Relaxed structures: Pnma TiSi(110) on P4/mbm V3B2(110)

2 cells of TiSi(110) on 3 of V3B2(110), with [1-1-1] along [1-11]; the film is strained by +1.9% and −4.1% in the plane and +0.6% along its normal. The learned potential PET-MAD placed the film on the substrate, for up to three pairs of terminations. DFT then relaxed up to 6 Å on each side of the interface, with the rest of the substrate held and the rest of the film rigid, and the same atoms of each slab alone.

The interface (36 B, 32 Si, 32 Ti and 54 V atoms), relaxed in r2SCAN+rVV10:
154
Lattice="3.0025 8.0583 0 -9.0076 0 0 0 0 38.4" pbc="T T F"
V -7.506 2.019 7.312
V -4.504 2.019 7.312
V -1.501 2.019 7.312
V -6.006 0.015 7.664
V -3.003 0.015 7.664
V -0.001 0.015 7.664
V -6.004 4.019 7.663
V -3.002 4.019 7.663
V 0.001 4.019 7.663
V -4.504 6.043 8.366
V -1.502 6.043 8.366
V 1.501 6.043 8.366
B -6.005 2.016 8.871
B -3.003 2.016 8.871
B -0.001 2.016 8.871
V -7.506 0.57 9.747
V -4.503 0.57 9.747
V -1.501 0.57 9.747
V -7.506 3.458 9.749
V -4.503 3.458 9.749
V -1.501 3.458 9.749
B -6.006 5.142 9.71
B -3.003 5.142 9.71
B -0.001 5.142 9.71
B -6.006 6.944 9.709
B -3.003 6.944 9.709
B -0.001 6.944 9.709
B -6.005 2.014 10.648
B -3.002 2.014 10.648
B 0 2.014 10.648
V -4.504 6.044 11.178
V -1.501 6.044 11.178
V 1.502 6.044 11.178
V -6.005 4.035 11.754
V -3.002 4.035 11.754
V 0 4.035 11.754
V -6.004 8.053 11.752
V -3.002 8.053 11.752
V 0.001 8.053 11.752
V -7.507 2.014 12.334
V -4.504 2.014 12.334
V -1.502 2.014 12.334
B -6.005 6.044 12.863
B -3.002 6.044 12.863
B 0 6.044 12.863
B -6.003 1.116 13.757
B -3.001 1.119 13.759
B -0.006 1.116 13.761
B -6.004 2.91 13.758
B -3.001 2.915 13.761
B -0.001 2.909 13.76
V -4.505 4.617 13.762
V -1.502 4.614 13.763
V 1.5 4.613 13.757
V -4.504 7.476 13.761
V -1.499 7.471 13.758
V 1.503 7.473 13.759
B -6.005 6.048 14.657
B -3.004 6.042 14.659
B 0.001 6.046 14.657
V -7.505 2.007 15.174
V -4.496 2.014 15.18
V -1.508 2.02 15.191
V -2.997 0.004 15.781
V -0.015 0.002 15.782
V -5.998 4.032 15.778
V -3.012 4.045 15.781
V 0.008 4.031 15.77
V -2.99 8.043 15.768
V -1.492 6.032 16.371
V -4.509 6.056 16.382
V 1.504 6.056 16.365
B -5.98 1.985 16.823
B -0.025 2.013 16.861
B -3.021 2.053 16.888
V -7.495 0.58 17.7
V -4.436 0.561 17.691
V -7.481 3.433 17.657
V -1.531 3.462 17.731
V -1.57 0.607 17.78
V -4.574 3.458 17.756
B -6.01 5.205 17.786
B -3.022 5.167 17.826
B 0.031 5.162 17.789
B -2.99 6.917 17.795
B 0.037 6.907 17.787
B -6.022 6.953 17.814
B -5.882 1.901 18.538
B -0.025 2.017 18.603
B -3.054 2.089 18.655
Ti -1.424 6.082 19.384
Ti 1.585 6.019 19.461
Ti -4.532 6.069 19.454
Si -5.933 0.04 19.611
Si -3.101 3.981 19.649
Si 0.053 3.982 19.58
Si -0.003 0.188 19.695
Ti -7.301 2.25 20.005
Ti -1.515 2.185 20.441
Ti -4.526 1.982 20.537
Si -2.748 0.033 20.979
Si -5.794 4.389 21.073
Si -0.757 4.866 21.638
Si -6.719 0.836 21.858
Ti -1.864 7.112 22.032
Ti 1.19 3.194 22.209
Ti -3.277 4.387 22.275
Ti -0.272 0.405 22.393
Si -4.25 6.737 22.743
Si -1.192 2.772 22.878
Si 0.713 7.005 23.039
Si -5.269 3.014 23.06
Ti -3.21 1.437 23.469
Ti -6.245 5.484 23.548
Ti -0.277 4.95 24.117
Ti -6.235 0.919 24.21
Si -7.207 3.427 24.535
Si -1.216 7.436 24.458
Si -2.395 3.704 24.703
Si -5.356 7.721 24.72
Ti -0.242 2.031 25.173
Ti -3.245 6.06 25.173
Ti -4.758 3.471 25.637
Ti 1.247 7.5 25.637
Si -2.632 1.792 26.066
Si -5.635 5.821 26.066
Si -6.735 2.085 26.326
Si -0.73 6.114 26.326
Ti -4.71 0.532 26.703
Ti 1.295 4.561 26.703
Ti -1.719 4.017 27.258
Ti -4.721 8.046 27.258
Si 0.327 2.434 27.644
Si -2.676 6.463 27.644
Si -3.792 2.794 27.884
Si 2.213 6.823 27.884
Ti -1.662 1.1 28.358
Ti -4.664 5.129 28.358
Ti -6.173 2.522 28.771
Ti -0.168 6.551 28.771
Si -4.09 0.854 29.146
Si -7.093 4.884 29.146
Si -8.121 1.219 29.722
Si -2.116 5.248 29.722
Ti -0.141 3.623 29.826
Ti -3.144 7.652 29.826
Ti -3.16 3.04 30.313
Ti -6.162 7.069 30.313
Si -1.121 1.513 30.954
Si -4.123 5.542 30.954
Si -5.134 1.607 31.16
Ti -6.07 4.028 31.21
Si 0.871 5.636 31.16
Ti -0.065 8.057 31.21

The strained slab of Pnma TiSi(110) alone (32 Si and 32 Ti atoms), relaxed in r2SCAN+rVV10:
64
Lattice="3.0025 8.0583 0 -9.0076 0 0 0 0 25.6" pbc="T T F"
Ti -7.829 1.483 6.966
Si 0.27 3.92 7.026
Ti -1.824 5.512 6.966
Si -2.733 7.949 7.026
Si -3.75 3.997 7.236
Si 2.256 8.026 7.236
Ti -1.724 2.487 7.857
Ti -4.727 6.516 7.857
Ti -4.736 1.886 8.357
Ti 1.269 5.915 8.357
Si -2.754 0.271 8.458
Si -5.757 4.3 8.458
Si -6.795 0.63 9.038
Si -0.79 4.66 9.038
Ti -7.722 2.982 9.385
Ti -1.717 7.011 9.385
Ti -0.208 0.39 9.844
Ti -3.211 4.419 9.844
Si -1.103 2.725 10.309
Si -4.106 6.754 10.309
Si -5.223 3.081 10.538
Si 0.782 7.11 10.539
Ti -3.191 1.493 10.93
Ti -6.193 5.522 10.93
Ti -6.187 0.941 11.482
Ti -0.182 4.97 11.482
Si -7.171 3.413 11.852
Si -1.166 7.442 11.852
Si -2.274 3.709 12.15
Si -5.277 7.738 12.15
Ti -0.153 2.023 12.572
Ti -3.156 6.052 12.572
Ti -4.669 3.463 13.036
Ti 1.336 7.492 13.036
Si -2.543 1.784 13.465
Si -5.546 5.813 13.465
Si -6.646 2.077 13.725
Si -0.641 6.106 13.725
Ti -4.621 0.523 14.101
Ti 1.384 4.553 14.101
Ti -1.63 4.009 14.656
Ti -4.633 8.038 14.656
Si 0.416 2.426 15.042
Si -2.587 6.455 15.042
Si -3.703 2.786 15.282
Si 2.302 6.815 15.282
Ti -1.573 1.091 15.756
Ti -4.575 5.12 15.756
Ti -6.084 2.514 16.169
Ti -0.079 6.543 16.169
Si -4.002 0.846 16.545
Si -7.004 4.875 16.545
Si -8.032 1.211 17.12
Si -2.027 5.24 17.12
Ti -0.052 3.615 17.225
Ti -3.055 7.644 17.225
Ti -3.071 3.032 17.712
Ti -6.073 7.061 17.712
Si -1.032 1.505 18.353
Si -4.034 5.534 18.353
Si -5.045 1.599 18.559
Ti -5.981 4.019 18.609
Si 0.96 5.628 18.559
Ti 0.024 8.049 18.609

The interface (36 B, 32 Si, 32 Ti and 54 V atoms), relaxed in r2SCAN+rVV10:
154
Lattice="3.0025 8.0583 0 -9.0076 0 0 0 0 38.4" pbc="T T F"
B -6.003 2.015 7.095
B -3.001 2.015 7.095
B 0.002 2.015 7.095
V -7.505 0.606 7.765
V -4.503 0.606 7.765
V -1.501 0.606 7.765
V -7.507 3.428 7.765
V -4.505 3.428 7.765
V -1.502 3.428 7.765
B -6.004 5.157 7.923
B -3.002 5.157 7.923
B 0.001 5.157 7.923
B -6.004 6.932 7.922
B -3.002 6.932 7.922
B 0.001 6.932 7.922
B -6.006 2.015 8.777
B -3.003 2.015 8.777
B -0.001 2.015 8.777
V -4.503 6.044 9.185
V -1.5 6.044 9.185
V 1.502 6.044 9.185
V -6.005 0.011 9.825
V -3.002 0.011 9.825
V 0 0.011 9.825
V -6.005 4.018 9.827
V -3.003 4.018 9.827
V 0 4.018 9.827
V -7.506 2.014 10.417
V -4.504 2.014 10.417
V -1.501 2.014 10.417
B -6.005 6.045 10.933
B -3.002 6.045 10.933
B 0 6.045 10.933
B -6.006 1.115 11.841
B -3.003 1.115 11.841
B -0.001 1.115 11.841
B -6.006 2.913 11.84
B -3.003 2.913 11.84
B 0 2.913 11.84
V -4.503 4.608 11.837
V -1.501 4.608 11.837
V 1.502 4.608 11.837
V -4.504 7.48 11.838
V -1.502 7.48 11.838
V 1.501 7.48 11.838
B -6.005 6.044 12.722
B -3.002 6.044 12.722
B 0 6.044 12.722
V -7.503 2.013 13.255
V -4.507 2.013 13.257
V -1.5 2.019 13.253
V -6.004 4.039 13.859
V -3.004 4.042 13.853
V 0.009 4.045 13.854
V -6.006 8.048 13.854
V -3.004 8.044 13.857
V -0.003 8.046 13.856
V -4.509 6.042 14.432
V -1.497 6.045 14.433
V 1.505 6.046 14.443
B -6.005 2.01 14.94
B -3.009 2.018 14.918
B 0.011 2.022 14.911
V -7.501 0.556 15.835
V -4.504 0.565 15.848
V -1.5 0.579 15.808
V -7.492 3.466 15.841
V -4.513 3.462 15.834
V -1.499 3.471 15.817
B -3.006 5.144 15.889
B 0.016 5.149 15.932
B -6.017 5.15 15.927
B -6.017 6.934 15.92
B -3.007 6.943 15.908
B 0.016 6.942 15.919
B 0.04 2.038 16.631
B -6.014 1.989 16.688
B -3.016 2.026 16.653
V -1.503 6.048 17.229
V -4.493 6.016 17.257
V 1.488 6.061 17.404
V -8.948 0.093 17.927
V -3.074 0.074 17.949
V -2.916 3.985 17.947
V -6.031 3.961 17.979
V -0.023 4.009 18.035
V -6.014 0.001 18.059
V -1.43 2.028 18.086
V -7.533 2.019 18.215
V -4.527 2.026 18.234
Si -5.796 6.109 19.375
Si -0.429 6.125 19.561
Ti 1.457 7.83 19.929
Si -2.74 2.031 19.953
Ti -4.367 4.106 20.038
Si -0.025 2.085 20.194
Si -6.197 2.214 20.16
Ti 1.473 4.469 20.457
Ti -4.459 0.44 20.647
Ti -1.495 4.082 20.858
Ti -4.557 8.055 20.855
Si -2.684 6.32 20.974
Si -6.511 6.691 21.784
Si -3.482 2.803 21.991
Ti -1.43 1.097 22.236
Ti -4.472 5.137 22.365
Ti 0.01 6.468 22.44
Ti -5.891 2.463 22.679
Si -6.893 4.741 22.991
Si -3.815 0.747 23.085
Si -7.964 1.146 23.205
Si -1.979 5.161 23.23
Ti 0.06 3.564 23.704
Ti -2.916 7.594 23.663
Ti -5.899 7.031 24.248
Ti -2.869 3.007 24.334
Si -0.843 1.444 24.633
Si -3.853 5.507 24.686
Si -4.981 1.741 24.936
Si 0.994 5.77 24.86
Ti -2.871 0.064 25.341
Ti -5.874 4.093 25.341
Ti -7.387 1.504 25.805
Ti -1.382 5.533 25.805
Si 0.744 3.854 26.234
Si -2.259 7.884 26.234
Si -0.356 0.118 26.495
Si -3.359 4.147 26.495
Ti -1.334 2.594 26.871
Ti -4.336 6.623 26.871
Ti -4.348 2.05 27.426
Ti 1.657 6.08 27.426
Si -2.302 0.468 27.812
Si -5.305 4.497 27.812
Si -6.421 0.827 28.052
Si -0.416 4.856 28.052
Ti -7.293 3.162 28.526
Ti -1.288 7.191 28.526
Ti 0.206 0.555 28.939
Ti -2.797 4.584 28.939
Si -0.715 2.917 29.314
Si -3.717 6.946 29.314
Si -4.745 3.281 29.89
Si 1.26 7.31 29.89
Ti -2.77 1.656 29.994
Ti -5.773 5.686 29.994
Ti -5.788 1.073 30.481
Ti 0.217 5.102 30.481
Si -6.752 3.575 31.122
Si -0.747 7.605 31.122
Si -1.758 3.67 31.328
Si -4.761 7.699 31.328
Ti 0.308 2.061 31.378
Ti -2.694 6.09 31.378

The interface (36 B, 32 Si, 32 Ti and 54 V atoms), relaxed in r2SCAN+rVV10:
154
Lattice="3.0025 8.0583 0 -9.0076 0 0 0 0 38.4" pbc="T T F"
V -7.506 2.019 7.112
V -4.504 2.019 7.112
V -1.501 2.019 7.112
V -6.006 0.015 7.465
V -3.003 0.015 7.465
V -0.001 0.015 7.465
V -6.004 4.019 7.464
V -3.002 4.019 7.464
V 0.001 4.019 7.464
V -4.504 6.043 8.167
V -1.502 6.043 8.167
V 1.501 6.043 8.167
B -6.005 2.016 8.672
B -3.003 2.016 8.672
B -0.001 2.016 8.672
V -7.506 0.57 9.547
V -4.503 0.57 9.547
V -1.501 0.57 9.547
B -6.006 5.142 9.511
B -3.003 5.142 9.511
B -0.001 5.142 9.511
B -6.006 6.944 9.51
B -3.003 6.944 9.51
B -0.001 6.944 9.51
V -7.506 3.458 9.55
V -4.503 3.458 9.55
V -1.501 3.458 9.55
B -6.005 2.014 10.449
B -3.002 2.014 10.449
B 0 2.014 10.449
V -4.504 6.044 10.978
V -1.501 6.044 10.978
V 1.502 6.044 10.978
V -6.005 4.035 11.554
V -3.002 4.035 11.554
V 0 4.035 11.554
V -6.004 8.053 11.552
V -3.002 8.053 11.552
V 0.001 8.053 11.552
V -7.507 2.014 12.134
V -4.504 2.014 12.134
V -1.502 2.014 12.134
B -6.005 6.044 12.663
B -3.002 6.044 12.663
B 0 6.044 12.663
B -6.003 1.114 13.562
B -3.001 1.12 13.553
B -0.001 1.116 13.562
B -6.003 2.905 13.561
B -3.003 2.911 13.559
B 0 2.906 13.56
V -4.507 4.613 13.567
V -1.502 4.612 13.559
V 1.503 4.612 13.559
V -4.504 7.474 13.563
V -1.498 7.475 13.559
V 1.504 7.474 13.562
B -6.001 6.048 14.46
B -3.007 6.044 14.454
B 0.005 6.05 14.451
V -7.503 2.002 14.985
V -4.494 2.016 15.007
V -1.508 2.011 14.998
V -2.999 0.019 15.563
V -5.99 4.028 15.57
V -3.012 4.025 15.565
V 0.001 4.038 15.554
V -2.991 8.05 15.582
V 2.994 8.057 15.588
V -1.509 6.051 16.12
V -4.506 6.047 16.184
V 1.514 6.048 16.159
B -5.97 2.004 16.649
B -0.019 2.01 16.645
B -3.006 2.014 16.717
V -7.505 0.565 17.533
V -7.502 3.455 17.476
V -1.51 3.472 17.512
B -3.017 5.152 17.535
B 0.049 6.932 17.487
V -4.458 0.544 17.622
V -4.505 3.48 17.63
B -6.026 5.17 17.586
B 0.041 5.175 17.568
B -6.012 6.904 17.624
B -3.035 6.909 17.627
V -1.518 0.584 17.661
B -5.885 1.979 18.358
B -0.072 2.099 18.354
B -3.029 2.11 18.481
Si -1.437 6.16 18.785
Ti -4.473 5.853 19.286
Si -7.462 2.156 19.511
Ti -6.055 0.069 19.706
Si -2.619 4.005 19.705
Ti -0.067 4.101 19.662
Si -6.488 4.403 19.739
Si -5.668 8.02 19.698
Si -3.511 0.15 20.117
Ti -1.545 1.742 20.082
Ti -4.568 2.554 20.423
Ti 1.508 6.731 20.853
Ti -1.482 6.135 21.414
Ti -7.417 2.111 21.808
Si -5.307 0.635 21.916
Si 0.652 4.636 21.903
Si -3.627 4.879 21.851
Si -0.498 0.833 22.113
Ti -4.41 7.271 22.447
Ti -1.434 3.254 22.482
Ti -2.905 0.595 22.91
Ti -5.93 4.629 22.896
Si -3.876 2.97 23.257
Si 2.187 6.969 23.375
Si -1.939 7.281 23.691
Si 1.055 3.34 23.784
Ti -5.921 1.726 24.144
Ti 0.08 5.771 24.106
Ti 0.035 1.175 24.585
Ti -2.967 5.204 24.585
Si -0.932 3.651 24.987
Si -3.935 7.681 24.987
Si -5.029 3.942 25.266
Si 0.976 7.971 25.266
Ti -2.901 2.263 25.695
Ti -5.903 6.292 25.695
Ti -7.417 3.688 26.137
Ti -1.412 7.718 26.137
Si -5.29 2.009 26.567
Si 0.715 6.038 26.567
Si -0.381 2.3 26.833
Si -3.383 6.33 26.833
Ti -7.352 0.759 27.27
Ti -1.347 4.788 27.27
Ti -1.375 0.202 27.772
Ti -4.378 4.231 27.772
Si -2.327 2.651 28.138
Si -5.33 6.68 28.138
Si -6.455 2.976 28.425
Si -0.45 7.005 28.425
Ti -4.334 1.306 28.844
Ti 1.671 5.335 28.844
Ti 0.174 2.761 29.238
Ti -2.828 6.79 29.238
Si -6.744 1.11 29.87
Si -0.739 5.139 29.87
Si -1.758 1.499 30.228
Si -4.761 5.528 30.228
Ti -2.846 3.857 30.266
Ti -5.849 7.887 30.266
Ti -5.731 3.315 30.797
Ti 0.274 7.345 30.797
Si -3.797 1.623 31.388
Si -6.8 5.652 31.388

The strained slab of Pnma TiSi(110) alone (32 Si and 32 Ti atoms), relaxed in r2SCAN+rVV10:
64
Lattice="3.0025 8.0583 0 -9.0076 0 0 0 0 25.6" pbc="T T F"
Si -8.014 1.923 6.533
Si -2.008 5.953 6.533
Ti -6.083 0.2 7.136
Ti -0.077 4.229 7.136
Ti -1.489 1.667 7.613
Ti -4.491 5.696 7.613
Si -2.516 3.976 7.686
Si -5.519 8.005 7.686
Si -3.538 0.26 7.982
Si -6.54 4.29 7.983
Ti -4.476 2.713 8.605
Ti 1.529 6.742 8.605
Ti -7.46 2.139 9.081
Ti -1.454 6.168 9.081
Si -5.412 0.602 9.481
Si 0.594 4.632 9.481
Si -0.519 0.873 9.768
Si -3.521 4.902 9.768
Ti -1.419 3.25 10.141
Ti -4.422 7.279 10.141
Ti -2.932 0.633 10.598
Ti -5.935 4.662 10.598
Si -3.813 2.982 11.071
Si 2.192 7.011 11.071
Si 1.072 3.282 11.334
Si -1.931 7.311 11.335
Ti -5.902 1.737 11.733
Ti 0.103 5.766 11.733
Ti 0.065 1.187 12.245
Ti -2.938 5.216 12.245
Si -0.903 3.663 12.647
Si -3.906 7.692 12.647
Si -5 3.954 12.926
Si 1.005 7.983 12.926
Ti -2.871 2.275 13.355
Ti -5.874 6.304 13.355
Ti -7.387 3.7 13.797
Ti -1.382 7.729 13.797
Si -5.261 2.021 14.227
Si 0.744 6.05 14.227
Si -0.351 2.312 14.494
Si -3.354 6.341 14.494
Ti -7.323 0.771 14.931
Ti -1.318 4.8 14.931
Ti -1.346 0.214 15.432
Ti -4.349 4.243 15.432
Si -2.298 2.662 15.798
Si -5.301 6.692 15.798
Si -6.426 2.988 16.085
Si -0.421 7.017 16.085
Ti -4.305 1.318 16.504
Ti 1.7 5.347 16.504
Ti 0.204 2.773 16.898
Ti -2.799 6.802 16.898
Si -6.715 1.122 17.53
Si -0.71 5.151 17.53
Si -1.729 1.51 17.888
Ti -2.817 3.869 17.927
Si -4.732 5.54 17.888
Ti -5.819 7.899 17.927
Ti -5.702 3.327 18.457
Ti 0.303 7.356 18.457
Si -3.768 1.635 19.049
Si -6.771 5.664 19.049
